Relaxed crystal structures

Sr3SnS4 (Pm-3m), relaxed in r2SCAN:
{"group": "Pm-3m", "cell": {"a": 5.99}, "sites": [["Sn", "1a", 0, 0, 0], ["Sr", "3c", 0, 0.5, 0.5], ["S", "3d", 0.5, 0, 0], ["S", "1b", 0.5, 0.5, 0.5]]}

Sr3SnS4 (R-3m), relaxed in r2SCAN:
{"group": "R-3m", "cell": {"a": 4.246, "c": 41.558}, "sites": [["Sn", "3a", 0, 0, 0], ["Sr", "3b", 0, 0, 0.5], ["Sr", "6c", 0, 0, 0.251], ["S", "6c", 0, 0, 0.374], ["S", "6c", 0, 0, 0.1245]]}

Sr3SnS4 (I-43m), relaxed in r2SCAN:
{"group": "I-43m", "cell": {"a": 12.067}, "sites": [["Sn", "8c", 0.2568, 0.2568, 0.2568], ["Sr", "12e", 0.25, 0, 0], ["Sr", "12d", 0.25, 0.5, 0], ["S", "24g", 0.2498, 0.2498, 0.4761], ["S", "2a", 0, 0, 0], ["S", "6b", 0, 0.5, 0.5]]}

Sr12Sn4OS15 (I-43m), relaxed in r2SCAN:
{"group": "I-43m", "cell": {"a": 11.959}, "sites": [["Sn", "8c", 0.2572, 0.2572, 0.2572], ["Sr", "12e", 0.2359, 0, 0], ["Sr", "12d", 0.25, 0.5, 0], ["S", "24g", 0.2514, 0.2514, 0.4785], ["O", "2a", 0, 0, 0], ["S", "6b", 0, 0.5, 0.5]]}
